Relaxed point defects in Al3O3N (R-3m)

Each is one defect in a periodic cell, named by the atoms that it adds and removes. Nearby atoms may have rearranged, and its site needn't be the most stable one. Unless it was free, the lattice is the bulk crystal's, which may come from another functional.

O in place of one N atom (Al78N25O79, charge +1), relaxed in r2SCAN:
182
Lattice="11.2339 -3.2429 4.6515 8.4254 1.6215 -9.303 2.8085 8.1074 9.303" pbc="T T T"
Al 8.425 1.622 -9.301
Al 9.871 2.456 -7.007
O 8.425 1.621 -5.963
O 11.185 1.703 -5.813
O 9.876 3.971 -5.814
Al 11.242 -0.006 -5.129
Al 11.237 3.245 -4.651
Al 14.04 1.622 -4.17
Al 8.425 1.62 -4.126
O 8.426 -0.075 -3.518
O 14.04 -0.086 -3.496
O 6.957 2.469 -3.519
O 9.893 2.468 -3.518
O 12.555 2.47 -3.503
O 15.518 2.476 -3.495
O 11.226 4.773 -3.503
N 11.234 -0.002 -3.317
N 16.837 0.008 -3.329
N 8.425 4.866 -3.318
Al 18.214 -0.787 -2.355
Al 12.64 -0.814 -2.321
Al 15.436 -0.806 -2.331
Al 5.613 1.617 -2.324
Al 11.24 1.615 -2.32
Al 16.841 1.628 -2.332
Al 12.638 4.049 -2.325
Al 7.021 4.062 -2.322
Al 9.828 4.059 -2.323
Al 15.446 4.053 -2.323
N 14.052 -1.623 -1.328
N 5.621 3.241 -1.341
N 11.229 3.238 -1.339
N 16.855 3.236 -1.329
O 16.899 -1.54 -1.162
O 18.208 0.728 -1.163
O 4.289 0.766 -1.156
O 6.949 0.768 -1.161
O 9.904 0.765 -1.157
O 12.566 0.763 -1.152
O 15.53 0.762 -1.156
O 8.425 3.327 -1.16
O 14.041 3.324 -1.155
O 9.753 5.631 -1.156
O 12.712 5.626 -1.156
O 11.232 8.196 -1.129
Al 2.817 1.627 -0.492
Al 8.426 1.621 -0.478
Al 14.045 1.618 -0.478
Al 19.659 1.634 -0.478
Al 11.234 6.475 -0.491
Al 5.62 0 0
Al 11.234 -0.003 0.006
Al 16.847 0.002 0.001
Al 8.424 4.862 0
Al 14.043 4.86 0
Al 14.042 -1.623 0.486
Al 5.622 3.245 0.477
Al 11.232 3.236 0.478
Al 16.852 3.246 0.486
Al 14.043 8.105 0.494
O 15.529 -0.772 1.148
O 16.859 1.532 1.148
O 4.281 -0.762 1.159
O 6.944 -0.766 1.156
O 9.903 -0.77 1.162
O 12.565 -0.771 1.163
O 5.619 1.537 1.151
O 11.235 1.531 1.159
O 4.142 4.098 1.154
O 7.098 4.098 1.156
O 9.755 4.094 1.153
O 12.711 4.091 1.154
O 15.371 4.097 1.159
O 18.331 4.1 1.162
O 8.432 6.402 1.159
O 14.034 6.4 1.16
O 9.923 8.972 1.216
O 12.544 8.972 1.216
N 2.822 1.63 1.321
N 8.426 1.623 1.335
N 14.045 1.619 1.335
N 11.234 6.469 1.322
N 16.847 6.487 1.336
Al 5.616 -1.622 2.325
Al 11.233 -1.62 2.331
Al 4.223 0.818 2.318
Al 7.02 0.813 2.326
Al 9.83 0.811 2.33
Al 12.639 0.811 2.33
Al 15.449 0.813 2.325
Al 8.425 3.243 2.329
Al 14.043 3.242 2.328
Al 19.659 3.248 2.33
Al 2.819 3.25 2.319
Al 7.019 5.673 2.329
Al 9.829 5.661 2.319
Al 12.637 5.66 2.319
Al 15.447 5.673 2.328
Al 18.254 5.677 2.33
Al 11.233 8.058 2.297
N 5.607 0.001 3.319
N 11.234 -0.006 3.33
N 8.429 4.872 3.322
N 14.038 4.871 3.322
N 19.663 4.87 3.331
O 9.906 -2.476 3.522
O 12.561 -2.477 3.522
O 8.421 0.089 3.497
O 14.046 0.088 3.496
O 4.13 2.385 3.495
O 7.093 2.392 3.498
O 9.756 2.391 3.5
O 12.713 2.39 3.499
O 15.375 2.392 3.497
O 18.331 2.392 3.499
O 5.615 4.95 3.501
O 11.233 4.959 3.496
O 16.85 4.952 3.502
O 6.946 7.253 3.501
O 9.925 7.296 3.49
O 12.543 7.296 3.489
O 15.519 7.254 3.498
O 18.176 7.255 3.497
Al 8.415 -1.615 4.16
Al 5.614 3.243 4.174
Al 11.234 3.243 4.173
Al 16.852 3.245 4.175
Al 8.416 8.1 4.174
Al 8.423 1.625 4.652
Al 14.045 1.625 4.652
Al 5.613 6.484 4.658
Al 11.234 6.48 4.653
Al 16.849 6.484 4.654
Al 11.234 0.003 5.144
Al 2.807 4.865 5.136
Al 8.422 4.864 5.137
Al 14.045 4.863 5.137
Al 19.657 4.864 5.145
O 9.754 0.848 5.812
O 12.714 0.848 5.812
O 8.425 3.156 5.811
O 14.043 3.156 5.81
O 4.283 5.717 5.816
O 6.943 5.718 5.814
O 9.904 5.725 5.801
O 12.564 5.725 5.801
O 15.522 5.718 5.812
O 18.186 5.723 5.813
O 5.615 8.021 5.815
O 11.234 -1.729 5.867
N 5.614 3.24 5.987
N 11.235 3.245 5.987
N 16.853 3.244 5.989
N 8.426 8.106 5.985
Al 9.829 2.436 6.98
Al 12.639 2.436 6.98
Al 15.448 2.433 6.981
Al 5.616 4.862 6.982
Al 11.234 4.865 6.98
Al 16.848 4.862 6.982
Al 4.212 7.295 6.984
Al 7.018 7.293 6.982
Al 9.823 7.292 6.982
Al 12.646 7.291 6.984
N 14.038 1.615 7.973
N 5.61 6.487 7.984
N 11.234 6.49 7.966
O 11.234 1.709 8.151
O 6.946 4.008 8.152
O 9.904 4.013 8.151
O 12.564 4.013 8.153
O 15.519 4.009 8.156
O 8.422 6.572 8.151
O 14.046 6.569 8.154
Al 8.424 4.864 8.826
Al 14.042 4.863 8.833
Al 11.234 3.248 9.308
Al 11.233 6.489 9.784
O 12.564 2.477 10.466
O 11.234 4.783 10.464
N 14.042 4.864 10.651
Al 12.636 4.055 11.634

N in place of one O atom (Al78N27O77, charge -1), relaxed in r2SCAN:
182
Lattice="11.2339 -3.2429 4.6515 8.4254 1.6215 -9.303 2.8085 8.1074 9.303" pbc="T T T"
Al 9.826 2.433 -6.986
N 8.427 1.615 -5.987
O 11.232 1.706 -5.808
O 9.903 4.012 -5.811
Al 11.232 0 -5.135
Al 11.231 3.246 -4.657
Al 8.422 1.623 -4.175
Al 14.037 1.622 -4.171
O 8.425 -0.083 -3.499
O 14.034 -0.09 -3.501
O 6.947 2.471 -3.491
O 9.9 2.477 -3.501
O 12.552 2.477 -3.501
O 15.477 2.48 -3.492
O 11.229 4.781 -3.499
N 11.233 0.003 -3.321
N 16.836 -0.035 -3.314
N 8.424 4.866 -3.322
Al 16.91 1.642 -2.371
Al 9.83 -0.809 -2.329
Al 12.639 -0.809 -2.33
Al 15.445 -0.806 -2.319
Al 18.257 -0.808 -2.33
Al 5.618 1.621 -2.327
Al 11.234 1.624 -2.329
Al 7.021 4.053 -2.33
Al 9.826 4.056 -2.331
Al 12.637 4.053 -2.325
N 14.04 -1.625 -1.337
N 5.62 3.241 -1.332
N 11.228 3.246 -1.337
N 16.829 3.255 -1.308
O 4.288 0.766 -1.154
O 6.947 0.766 -1.157
O 9.905 0.77 -1.161
O 12.568 0.771 -1.161
O 15.521 0.757 -1.151
O 8.425 3.329 -1.158
O 14.028 3.333 -1.15
O 9.754 5.634 -1.157
O 12.707 5.634 -1.152
O 11.234 8.192 -1.154
O 16.849 -1.545 -1.147
O 18.182 0.744 -1.133
Al 2.807 1.623 -0.481
Al 8.426 1.621 -0.484
Al 14.056 1.623 -0.488
Al 19.651 1.627 -0.492
Al 11.231 6.487 -0.479
Al 0.003 0.001 0.001
Al 5.618 -0.004 0
Al 11.238 0.001 -0.005
Al 16.849 0.005 -0.007
Al 8.426 4.864 0
Al 14.044 4.862 -0.001
Al 14.047 -1.621 0.476
Al 5.623 3.238 0.482
Al 11.233 3.242 0.478
Al 16.846 3.246 0.486
Al 14.045 8.102 0.479
O 6.944 -0.772 1.148
O 9.908 -0.77 1.143
O 12.571 -0.77 1.14
O 11.239 1.535 1.142
O 9.755 4.1 1.147
O 4.288 -0.773 1.152
O 15.522 -0.77 1.157
O 5.62 1.532 1.153
O 16.851 1.536 1.164
O 4.151 4.095 1.155
O 7.098 4.095 1.154
O 12.71 4.095 1.156
O 15.366 4.098 1.167
O 18.328 4.098 1.165
O 8.426 6.401 1.152
O 14.04 6.397 1.157
O 9.908 8.948 1.155
O 12.569 8.949 1.154
N 2.816 1.617 1.333
N 8.426 1.62 1.325
N 14.046 1.621 1.331
N 11.234 6.481 1.334
N 16.85 6.483 1.333
Al 11.238 -1.619 2.323
Al 4.215 0.809 2.326
Al 7.028 0.807 2.333
Al 9.834 0.809 2.328
Al 12.642 0.808 2.321
Al 15.449 0.81 2.325
Al 2.807 3.244 2.318
Al 8.43 3.236 2.334
Al 14.039 3.24 2.328
Al 19.659 3.245 2.322
Al 7.024 5.673 2.326
Al 9.831 5.67 2.326
Al 12.635 5.67 2.329
Al 15.445 5.673 2.327
Al 18.256 5.677 2.327
Al 11.234 8.104 2.324
N 5.612 -0.005 3.316
N 11.251 -0.008 3.299
N 8.425 4.868 3.317
N 14.04 4.863 3.321
N 19.659 4.865 3.32
O 9.907 -2.476 3.495
O 12.571 -2.481 3.492
O 8.413 0.069 3.457
O 14.053 0.083 3.492
O 4.142 2.388 3.496
O 7.105 2.382 3.496
O 9.764 2.407 3.457
O 12.716 2.387 3.496
O 15.375 2.388 3.498
O 18.33 2.389 3.498
O 5.621 4.947 3.499
O 11.234 4.948 3.499
O 16.849 4.949 3.499
O 6.948 7.253 3.497
O 9.905 7.251 3.497
O 12.564 7.251 3.496
O 15.519 7.251 3.495
O 18.181 7.253 3.497
Al 8.432 -1.612 4.179
Al 5.629 3.234 4.175
Al 11.229 3.23 4.18
Al 16.852 3.242 4.173
Al 8.428 8.105 4.172
Al 8.473 1.593 4.68
Al 14.044 1.617 4.654
Al 5.617 6.484 4.651
Al 11.234 6.482 4.653
Al 16.853 6.486 4.653
Al 11.208 0.015 5.135
Al 2.807 4.867 5.13
Al 8.423 4.866 5.133
Al 14.036 4.862 5.135
Al 19.658 4.868 5.134
O 11.249 -1.734 5.798
N 9.759 0.851 5.813
O 12.743 0.853 5.8
O 8.399 3.191 5.811
O 14.056 3.158 5.806
O 4.285 5.721 5.806
O 6.943 5.726 5.805
O 9.903 5.727 5.806
O 12.568 5.732 5.807
O 15.517 5.716 5.805
O 18.172 5.706 5.805
O 5.619 8.023 5.804
N 5.608 3.248 5.988
N 16.854 3.24 5.986
N 11.257 3.274 5.99
N 8.426 8.107 5.986
Al 9.841 2.37 6.933
Al 7.028 2.428 6.969
Al 12.637 2.428 6.974
Al 15.45 2.429 6.977
Al 5.618 4.863 6.978
Al 11.229 4.864 6.986
Al 16.851 4.863 6.975
Al 4.213 7.297 6.976
Al 7.021 7.295 6.977
Al 9.83 7.295 6.976
N 14.049 1.622 7.969
N 5.616 6.486 7.968
N 11.236 6.491 7.969
O 15.524 4.011 8.149
O 8.425 6.568 8.147
O 14.044 6.573 8.144
O 11.255 1.719 8.171
O 6.937 4.019 8.153
O 9.913 4.017 8.153
O 12.571 4.017 8.157
Al 8.43 4.852 8.817
Al 14.045 4.866 8.822
Al 11.229 3.243 9.297
Al 11.235 6.487 9.783
O 12.567 2.479 10.465
O 11.236 4.781 10.461
N 14.045 4.866 10.636
Al 12.638 4.057 11.63
Al 8.429 6.484 11.628

One Al vacancy (Al77N26O78, charge -3), relaxed in r2SCAN:
181
Lattice="11.2339 -3.2429 4.6515 8.4254 1.6215 -9.303 2.8085 8.1074 9.303" pbc="T T T"
Al 9.783 2.407 -7.113
N 8.425 1.621 -5.995
O 11.267 1.727 -5.779
O 9.934 4.036 -5.781
Al 11.208 0.016 -5.154
Al 11.222 3.243 -4.665
Al 8.424 1.621 -4.201
Al 14.039 1.623 -4.169
O 8.429 -0.083 -3.49
O 14.025 -0.081 -3.495
O 6.948 2.469 -3.49
O 9.9 2.474 -3.491
O 12.565 2.481 -3.487
O 15.512 2.485 -3.494
O 11.239 4.783 -3.484
N 11.228 0.002 -3.326
N 16.825 0.012 -3.328
N 8.419 4.853 -3.325
Al 18.3 -0.838 -2.461
Al 9.83 -0.811 -2.325
Al 12.632 -0.807 -2.326
Al 15.454 -0.821 -2.318
Al 5.62 1.615 -2.327
Al 11.229 1.621 -2.329
Al 16.864 1.613 -2.32
Al 7.019 4.049 -2.33
Al 9.826 4.053 -2.328
Al 12.637 4.055 -2.324
N 14.028 -1.618 -1.328
N 5.62 3.239 -1.331
N 11.23 3.24 -1.331
N 16.846 3.246 -1.334
O 11.235 8.021 -1.325
O 6.961 0.763 -1.152
O 9.907 0.77 -1.16
O 12.557 0.774 -1.162
O 15.508 0.772 -1.152
O 8.42 3.317 -1.153
O 14.044 3.319 -1.153
O 9.738 5.602 -1.152
O 16.813 -1.523 -1.129
O 4.325 0.766 -1.148
O 18.148 0.789 -1.129
O 12.728 5.604 -1.15
Al 2.809 1.618 -0.497
Al 8.433 1.614 -0.477
Al 14.037 1.613 -0.479
Al 19.659 1.6 -0.5
Al 11.232 6.49 -0.5
Al 5.63 -0.006 0.003
Al 11.235 -0.015 0.017
Al 16.858 -0.013 -0.014
Al 8.42 4.859 -0.002
Al 14.045 4.859 -0.001
Al 14.026 -1.632 0.499
Al 5.612 3.238 0.483
Al 11.232 3.246 0.484
Al 16.853 3.231 0.479
Al 14.042 8.11 0.498
O 9.902 -0.731 1.132
O 12.57 -0.731 1.131
O 8.407 6.373 1.148
O 14.058 6.371 1.148
O 4.322 -0.768 1.152
O 6.963 -0.771 1.162
O 15.516 -0.769 1.168
O 5.632 1.536 1.158
O 11.234 1.547 1.155
O 16.843 1.53 1.162
O 4.149 4.109 1.159
O 7.089 4.089 1.156
O 9.75 4.088 1.155
O 12.715 4.086 1.156
O 15.375 4.084 1.153
O 18.318 4.085 1.152
N 2.833 1.638 1.324
N 8.426 1.628 1.336
N 14.044 1.625 1.335
N 11.233 6.461 1.32
N 16.847 6.482 1.332
O 9.753 8.875 1.323
O 12.715 8.876 1.325
Al 11.233 8.164 2.187
Al 5.617 -1.622 2.326
Al 4.2 0.803 2.333
Al 7.024 0.813 2.331
Al 9.83 0.794 2.324
Al 12.641 0.792 2.323
Al 15.445 0.807 2.327
Al 2.795 3.241 2.336
Al 8.431 3.245 2.327
Al 14.037 3.241 2.325
Al 19.673 3.244 2.316
Al 7.023 5.679 2.325
Al 9.828 5.694 2.33
Al 12.638 5.692 2.329
Al 15.444 5.672 2.321
Al 18.268 5.683 2.32
Al 11.235 -1.678 2.465
O 9.753 -2.391 3.327
O 12.715 -2.39 3.329
N 5.622 0.004 3.321
N 11.235 0.024 3.332
N 19.635 4.848 3.328
N 8.424 4.86 3.318
N 14.042 4.858 3.316
O 8.41 0.115 3.504
O 14.061 0.113 3.504
O 4.15 2.4 3.5
O 7.093 2.402 3.499
O 9.753 2.399 3.496
O 12.719 2.398 3.497
O 15.379 2.396 3.497
O 18.319 2.377 3.493
O 11.234 4.938 3.497
O 16.836 4.95 3.494
O 5.625 4.956 3.49
O 9.898 7.217 3.521
O 12.566 7.217 3.52
O 6.953 7.254 3.484
O 15.505 7.256 3.49
O 18.146 7.254 3.501
Al 8.427 -1.624 4.155
Al 11.236 3.24 4.169
Al 16.856 3.248 4.169
Al 5.615 3.254 4.174
Al 8.442 8.118 4.153
Al 11.233 6.501 4.635
Al 16.838 6.491 4.649
Al 8.423 1.626 4.653
Al 14.048 1.627 4.654
Al 5.61 6.499 4.667
Al 8.431 4.873 5.131
Al 14.036 4.871 5.129
Al 19.659 4.868 5.149
Al 11.236 -0.004 5.152
Al 2.809 4.885 5.153
O 9.74 0.882 5.802
O 12.73 0.884 5.804
O 8.425 3.167 5.805
O 14.049 3.168 5.805
O 4.32 5.697 5.781
O 6.96 5.714 5.804
O 9.911 5.712 5.814
O 12.561 5.715 5.812
O 15.507 5.723 5.804
O 18.143 5.72 5.8
O 5.655 8.009 5.781
O 11.233 -1.536 5.977
N 5.622 3.24 5.987
N 11.238 3.246 5.983
N 16.849 3.246 5.983
N 8.44 8.104 5.98
Al 7.021 2.432 6.978
Al 9.831 2.43 6.976
Al 12.642 2.433 6.981
Al 15.449 2.437 6.983
Al 5.604 4.873 6.972
Al 11.239 4.865 6.981
Al 16.848 4.87 6.979
Al 7.014 7.307 6.97
Al 9.836 7.293 6.978
Al 4.168 7.324 7.113
N 14.049 1.632 7.977
N 5.643 6.474 7.98
N 11.24 6.484 7.979
O 11.23 1.703 8.136
O 6.956 4.001 8.146
O 9.903 4.005 8.139
O 12.568 4.012 8.143
O 15.52 4.016 8.142
O 8.443 6.566 8.147
O 14.04 6.569 8.142
Al 8.43 4.863 8.821
Al 14.044 4.865 8.853
Al 11.247 3.243 9.317
Al 11.26 6.47 9.806
O 12.534 2.449 10.433
O 11.201 4.759 10.432
N 14.043 4.865 10.648
Al 12.685 4.079 11.765
